Relaxed crystal structures

Na2Si2O5 (Pbcn), relaxed in r2SCAN+rVV10:
{"group": "Pbcn", "cell": {"a": 6.377, "b": 4.849, "c": 15.401}, "sites": [["Na", "8d", 0.0991, 0.2368, 0.0594], ["Si", "8d", 0.1044, 0.3005, 0.8435], ["O", "4c", 0, 0.7627, 0.25], ["O", "8d", 0.0479, 0.2398, 0.5773], ["O", "8d", 0.1741, 0.3726, 0.348]]}

Rb2Si2O5 (C2/c), relaxed in r2SCAN+rVV10:
{"group": "C2/c", "cell": {"a": 10.093, "b": 8.304, "c": 14.577, "beta": 90.06}, "sites": [["Rb", "8f", 0.851, 0.9181, 0.4326], ["Rb", "8f", 0.9191, 0.4008, 0.3957], ["Si", "8f", 0.1405, 0.1054, 0.2929], ["Si", "8f", 0.113, 0.7198, 0.3207], ["O", "4e", 0, 0.1732, 0.25], ["O", "4e", 0, 0.6466, 0.25], ["O", "8f", 0.1287, 0.9099, 0.2955], ["O", "8f", 0.2459, 0.1372, 0.209], ["O", "8f", 0.1739, 0.1836, 0.3881], ["O", "8f", 0.0792, 0.6857, 0.4242]]}

Cs2Zr2O5 (C2/m), relaxed in r2SCAN+rVV10:
{"group": "C2/m", "cell": {"a": 12.355, "b": 4.008, "c": 7.498, "beta": 100.15}, "sites": [["Cs", "4i", 0.3939, 0, 0.1371], ["Zr", "4i", 0.1448, 0, 0.4106], ["O", "2c", 0, 0, 0.5], ["O", "4i", 0.1212, 0, 0.1571], ["O", "4i", 0.3198, 0, 0.5123]]}

K2Si2O5 (C2/c), relaxed in r2SCAN+rVV10:
{"group": "C2/c", "cell": {"a": 9.976, "b": 8.181, "c": 14.001, "beta": 90.63}, "sites": [["K", "8f", 0.8513, 0.903, 0.436], ["K", "8f", 0.9196, 0.4018, 0.3934], ["Si", "8f", 0.1445, 0.0989, 0.2889], ["Si", "8f", 0.1107, 0.712, 0.3252], ["O", "4e", 0, 0.1731, 0.25], ["O", "4e", 0, 0.6302, 0.25], ["O", "8f", 0.1295, 0.901, 0.2919], ["O", "8f", 0.2436, 0.1269, 0.1967], ["O", "8f", 0.1901, 0.1753, 0.3865], ["O", "8f", 0.0677, 0.6872, 0.4318]]}

K2Si2O5 (Fdd2), relaxed in r2SCAN+rVV10:
{"group": "Fdd2", "cell": {"a": 10.099, "b": 28.028, "c": 8.018}, "sites": [["K", "16b", 0.8644, 0.0877, -0.0099], ["K", "16b", 0.9104, 0.0736, 0.501], ["Si", "16b", 0.1368, 0.0246, 0.2021], ["Si", "16b", 0.1138, 0.0375, 0.7983], ["O", "8a", 0, 0, 0.272], ["O", "8a", 0, 0, 0.7299], ["O", "16b", 0.1206, 0.0299, 1.0003], ["O", "16b", 0.2444, 0.981, 0.2239], ["O", "16b", 0.1676, 0.0729, 0.2927], ["O", "16b", 0.0808, 0.0899, 0.7452]]}

K2Si2O5 (Cc), relaxed in r2SCAN+rVV10:
{"group": "Cc", "cell": {"a": 8.255, "b": 28.23, "c": 6.377, "beta": 130.31}, "sites": [["K", "4a", -0.0732, 0.0424, -0.1624], ["K", "4a", 0, 0.4573, 0.5], ["K", "4a", 0.1783, 0.2957, 0.8706], ["K", "4a", 0.2692, 0.207, 0.5225], ["Si", "4a", 0.0421, 0.0922, 0.4621], ["Si", "4a", 0.172, 0.1538, -0.0513], ["Si", "4a", 0.2843, 0.346, 0.4511], ["Si", "4a", 0.4276, 0.0923, 0.4644], ["O", "4a", -0.0551, 0.1463, -0.1164], ["O", "4a", 0.1089, 0.3889, 0.2827], ["O", "4a", 0.188, 0.2949, 0.3859], ["O", "4a", 0.1776, 0.1103, 0.7818], ["O", "4a", 0.2185, 0.0792, 0.4305], ["O", "4a", 0.2058, 0.2046, -0.1162], ["O", "4a", 0.4184, 0.3595, 0.7775], ["O", "4a", 0.3648, 0.1402, 0.2756], ["O", "4a", 0.5026, 0.0477, 0.4016], ["O", "4a", 0.403, 0.4523, -0.1046]]}

Ba2B2O5 (P-1), relaxed in r2SCAN+rVV10:
{"group": "P-1", "cell": {"a": 4.392, "b": 6.295, "c": 10.182, "alpha": 101.15, "beta": 88.25, "gamma": 94.51}, "sites": [["Ba", "2i", 0.7348, 0.2229, 0.4149], ["Ba", "2i", 0.2177, 0.3141, 0.0702], ["B", "2i", 0.6696, 0.6459, 0.3119], ["B", "2i", 0.3002, 0.8827, 0.2083], ["O", "2i", 0.2855, 0.7703, 0.081], ["O", "2i", 0.1827, 0.0775, 0.2529], ["O", "2i", 0.7209, 0.4875, 0.2055], ["O", "2i", 0.4638, 0.81, 0.3086], ["O", "2i", 0.7819, 0.6572, 0.4366]]}

Na2Si2O5 (Cc), relaxed in r2SCAN+rVV10:
{"group": "Cc", "cell": {"a": 8.233, "b": 24.299, "c": 6.353, "beta": 130.57}, "sites": [["Na", "4a", -0.0732, 0.039, -0.1624], ["Na", "4a", 0.0673, 0.453, 0.6486], ["Na", "4a", 0.0076, 0.2673, 0.006], ["Na", "4a", 0.5033, 0.2582, 0.0029], ["Si", "4a", 0.0958, 0.0884, 0.5635], ["Si", "4a", 0.2123, 0.1555, 0.0441], ["Si", "4a", 0.3347, 0.3434, 0.5475], ["Si", "4a", 0.4713, 0.087, 0.569], ["O", "4a", -0.0215, 0.142, -0.043], ["O", "4a", 0.1455, 0.3899, 0.3913], ["O", "4a", 0.2558, 0.2814, 0.4875], ["O", "4a", 0.2433, 0.1081, 0.8902], ["O", "4a", 0.2645, 0.0662, 0.5297], ["O", "4a", 0.2344, 0.2171, -0.0161], ["O", "4a", 0.4869, 0.3541, 0.8824], ["O", "4a", 0.3978, 0.1431, 0.3774], ["O", "4a", 0.5624, 0.0402, 0.5028], ["O", "4a", 0.4296, 0.4566, -0.0137]]}

K2Ge2O5 (Cc), relaxed in r2SCAN+rVV10:
{"group": "Cc", "cell": {"a": 8.587, "b": 28.891, "c": 6.591, "beta": 130.83}, "sites": [["K", "4a", -0.0732, 0.0409, -0.1624], ["K", "4a", -0.0021, 0.459, 0.5095], ["K", "4a", 0.1772, 0.2954, 0.9041], ["K", "4a", 0.2768, 0.2076, 0.5487], ["Ge", "4a", 0.0394, 0.0905, 0.466], ["Ge", "4a", 0.1654, 0.1539, -0.0522], ["Ge", "4a", 0.2803, 0.3454, 0.4517], ["Ge", "4a", 0.4259, 0.0907, 0.4727], ["O", "4a", -0.0788, 0.1393, -0.1522], ["O", "4a", 0.0968, 0.3908, 0.3141], ["O", "4a", 0.1856, 0.291, 0.3665], ["O", "4a", 0.2046, 0.1071, 0.8108], ["O", "4a", 0.2026, 0.0702, 0.4084], ["O", "4a", 0.1888, 0.2078, -0.128], ["O", "4a", 0.4383, 0.3546, 0.8034], ["O", "4a", 0.3609, 0.1447, 0.3005], ["O", "4a", 0.5203, 0.0466, 0.4157], ["O", "4a", 0.3855, 0.4538, -0.1003]]}

Cs2Ge2O5 (Cc), relaxed in r2SCAN:
{"group": "Cc", "cell": {"a": 8.958, "b": 32.031, "c": 6.843, "beta": 130.89}, "sites": [["Cs", "4a", -0.0732, 0.0402, -0.1624], ["Cs", "4a", -0.0241, 0.4597, 0.4662], ["Cs", "4a", 0.1674, 0.2946, 0.8596], ["Cs", "4a", 0.2533, 0.2088, 0.4951], ["Ge", "4a", 0.0268, 0.0958, 0.4353], ["Ge", "4a", 0.1427, 0.1521, -0.0839], ["Ge", "4a", 0.2721, 0.3472, 0.4227], ["Ge", "4a", 0.4085, 0.0964, 0.4416], ["O", "4a", -0.0831, 0.1375, -0.1597], ["O", "4a", 0.0806, 0.385, 0.2658], ["O", "4a", 0.1976, 0.2967, 0.3587], ["O", "4a", 0.1719, 0.1122, 0.7632], ["O", "4a", 0.198, 0.0814, 0.3982], ["O", "4a", 0.1552, 0.2022, -0.152], ["O", "4a", 0.4087, 0.3573, 0.7576], ["O", "4a", 0.3432, 0.1422, 0.2519], ["O", "4a", 0.4884, 0.0535, 0.3905], ["O", "4a", 0.3922, 0.4473, -0.1299]]}

K2Si2O5 (R32), relaxed in r2SCAN:
{"group": "R32", "cell": {"a": 4.886, "c": 21.579}, "sites": [["K", "6c", 0, 0, 0.11], ["Si", "6c", 0, 0, 0.3045], ["O", "6c", 0, 0, 0.2314], ["O", "9d", 0.3826, 0, 0]]}

K2Si2O5 (Aea2), relaxed in r2SCAN:
{"group": "Aea2", "cell": {"a": 14.061, "b": 8.219, "c": 4.985}, "sites": [["K", "8b", 0.1687, 0.0204, 0], ["Si", "8b", 0.0445, 0.1675, 0.4914], ["O", "4a", 0, 0, 0.3622], ["O", "8b", 0.0068, 0.3111, 0.2868], ["O", "8b", 0.1563, 0.1638, 0.5102]]}

K2Si2O5 (P63), relaxed in r2SCAN+rVV10:
{"group": "P6_3", "cell": {"a": 4.857, "c": 14.614}, "sites": [["K", "2a", 0, 0, 0.17], ["K", "2b", "1/3", "2/3", 0.3323], ["Si", "2a", 0, 0, 0.9516], ["Si", "2b", "1/3", "2/3", 0.0397], ["O", "2a", 0, 0, 0.8438], ["O", "2b", "1/3", "2/3", 0.1479], ["O", "6c", 0.0511, 0.3326, -0.0043]]}

Na2Si2O5 (R32), relaxed in r2SCAN:
{"group": "R32", "cell": {"a": 4.721, "c": 19.876}, "sites": [["Na", "6c", 0, 0, 0.1117], ["Si", "6c", 0, 0, 0.3016], ["O", "6c", 0, 0, 0.2227], ["O", "9d", 0.3595, 0, 0]]}

Rb2Ge2O5 (R32), relaxed in r2SCAN:
{"group": "R32", "cell": {"a": 5.14, "c": 22.989}, "sites": [["Rb", "6c", 0, 0, 0.1095], ["Ge", "6c", 0, 0, 0.3042], ["O", "6c", 0, 0, 0.2304], ["O", "9d", 0.361, 0, 0]]}

Rb2Ge2O5 (R32), relaxed in r2SCAN+rVV10:
{"group": "R32", "cell": {"a": 5.102, "c": 22.876}, "sites": [["Rb", "6c", 0, 0, 0.1095], ["Ge", "6c", 0, 0, 0.304], ["O", "6c", 0, 0, 0.2299], ["O", "9d", 0.3564, 0, 0]]}

Rb2Ge2O5 (C2/c), relaxed in r2SCAN+rVV10:
{"group": "C2/c", "cell": {"a": 12.915, "b": 13.12, "c": 7.853, "beta": 108.64}, "sites": [["Rb", "8f", 0.1407, 0.4374, 0.6723], ["Rb", "8f", 0.3452, 0.3654, 0.1359], ["Ge", "8f", 0.935, 0.2945, 0.3803], ["Ge", "8f", 0.1094, 0.1272, 0.4045], ["O", "4e", 0, 0.3674, 0.25], ["O", "4e", 0, 0.0563, 0.25], ["O", "8f", 0.0424, 0.213, 0.5139], ["O", "8f", 0.1603, 0.2078, 0.263], ["O", "8f", 0.8836, 0.3661, 0.5114], ["O", "8f", 0.2055, 0.0539, 0.5465]]}

Rb2Ge2O5 (Cc), relaxed in r2SCAN+rVV10:
{"group": "Cc", "cell": {"a": 8.686, "b": 30.295, "c": 6.661, "beta": 130.68}, "sites": [["Rb", "4a", -0.0732, 0.0408, -0.1624], ["Rb", "4a", -0.0164, 0.4599, 0.4793], ["Rb", "4a", 0.1762, 0.2954, 0.878], ["Rb", "4a", 0.2607, 0.2078, 0.5132], ["Ge", "4a", 0.0308, 0.0927, 0.4478], ["Ge", "4a", 0.1538, 0.1531, -0.0713], ["Ge", "4a", 0.2732, 0.3463, 0.4352], ["Ge", "4a", 0.417, 0.0935, 0.4533], ["O", "4a", -0.0829, 0.1384, -0.159], ["O", "4a", 0.0857, 0.3882, 0.2886], ["O", "4a", 0.1882, 0.2937, 0.3629], ["O", "4a", 0.1894, 0.1092, 0.7864], ["O", "4a", 0.1971, 0.0752, 0.3955], ["O", "4a", 0.1689, 0.2053, -0.1469], ["O", "4a", 0.4212, 0.356, 0.7806], ["O", "4a", 0.3536, 0.1439, 0.2751], ["O", "4a", 0.5061, 0.0499, 0.3998], ["O", "4a", 0.386, 0.4513, -0.1179]]}

Rb2Ge2O5 (R-3c), relaxed in r2SCAN+rVV10:
{"group": "R-3c", "cell": {"a": 5.102, "c": 45.747}, "sites": [["Rb", "12c", 0, 0, 0.3048], ["Ge", "12c", 0, 0, 0.402], ["O", "12c", 0, 0, 0.3649], ["O", "18e", 0.3566, 0, 0.25]]}
